Relaxed crystal structures

Na2FeF4 (Pbam), relaxed in r2SCAN+U:
{"group": "Pbam", "cell": {"a": 5.593, "b": 9.442, "c": 3.257}, "sites": [["Na", "4h", 0.0709, 0.3194, 0.5], ["Fe", "2a", 0, 0, 0], ["F", "4h", 0.2342, 0.0463, 0.5], ["F", "4g", 0.364, 0.3052, 0]]}

FrFeF3 (C2/c), relaxed in r2SCAN+U:
{"group": "C2/c", "cell": {"a": 6.393, "b": 11.215, "c": 5.394, "beta": 91.96}, "sites": [["Fr", "4e", 0, 0.3311, 0.25], ["Fe", "4a", 0, 0, 0], ["F", "4e", 0, 0.8558, 0.25], ["F", "8f", 0.2141, 0.0702, 0.2378]]}

Cs3FeF5 (C2/m), relaxed in r2SCAN+U:
{"group": "C2/m", "cell": {"a": 8.237, "b": 14.062, "c": 6.911, "beta": 91.94}, "sites": [["Cs", "4i", 0.4182, 0, 0.253], ["Cs", "8j", 0.2281, 0.2141, 0.7491], ["Fe", "2a", 0, 0, 0], ["Fe", "2c", 0, 0, 0.5], ["F", "4g", 0, 0.3395, 0], ["F", "4h", 0, 0.3267, 0.5], ["F", "4i", 0.213, 0, 0.6012], ["F", "8j", 0.0577, 0.0901, 0.2094]]}

Na3FeF5 (C2/c), relaxed in r2SCAN+U:
{"group": "C2/c", "cell": {"a": 11.249, "b": 6.503, "c": 5.942, "beta": 90.27}, "sites": [["Na", "4e", 0, 0.4397, 0.25], ["Na", "8f", 0.2192, 0.2226, 0.751], ["Fe", "4a", 0, 0, 0], ["F", "4e", 0, 0.7753, 0.25], ["F", "8f", 0.1119, 0.1104, 0.2337], ["F", "8f", 0.1672, 0.4942, 0.4997]]}

FrFeF3 (C2), relaxed in r2SCAN+U:
{"group": "C2", "cell": {"a": 11.07, "b": 6.341, "c": 8.613, "beta": 117.2}, "sites": [["Fr", "2a", 0, 0, 0], ["Fr", "4c", 0.213, 0.9924, 0.6408], ["Fe", "2b", 0, 0.4863, 0.5], ["Fe", "4c", 0.1201, 0.4937, 0.867], ["F", "2a", 0, 0.5034, 0], ["F", "4c", 0.0076, 0.7017, 0.3121], ["F", "4c", 0.015, 0.2759, 0.3204], ["F", "4c", 0.1973, 0.4942, 0.6728], ["F", "4c", 0.248, 0.2587, 0.9966]]}

FrFeF3 (Ama2), relaxed in r2SCAN+U:
{"group": "Ama2", "cell": {"a": 10.141, "b": 10.97, "c": 6.275}, "sites": [["Fr", "4a", 0, 0, 0], ["Fr", "4b", 0.25, 0.1627, 0.4946], ["Fe", "8c", 0.1091, 0.3314, 0.9899], ["F", "4a", 0, 0, 0.5043], ["F", "4b", 0.25, 0.1886, 0.9933], ["F", "4b", 0.25, 0.3982, 0.1967], ["F", "4b", 0.25, 0.4033, 0.7752], ["F", "8c", 0.0023, 0.2507, 0.7574]]}
